Relaxed structures: GaAs/GaP on GaAs0.75P0.25(001)

Each layer is strained to the substrate's lattice, and an alloy is one quasirandom cell.

A superlattice of the two layers (As6Ga12P6), relaxed in r2SCAN:
24
Lattice="3.9577 0 0 0 3.9577 0 0 0 32.9492" pbc="T T T"
Ga 0 0 0.692
As 1.979 0 2.116
Ga 1.979 1.979 3.538
As 0 1.979 4.961
Ga 0 0 6.385
As 1.979 0 7.809
Ga 1.979 1.979 9.232
As 0 1.979 10.655
Ga 0 0 12.078
As 1.979 0 13.502
Ga 1.979 1.979 14.925
As 0 1.979 16.345
Ga 0 0 17.769
P 1.979 0 19.091
Ga 1.979 1.979 20.416
P 0 1.979 21.737
Ga 0 0 23.059
P 1.979 0 24.381
Ga 1.979 1.979 25.704
P 0 1.979 27.026
Ga 0 0 28.348
P 1.979 0 29.671
Ga 1.979 1.979 30.994
P 0 1.979 32.318
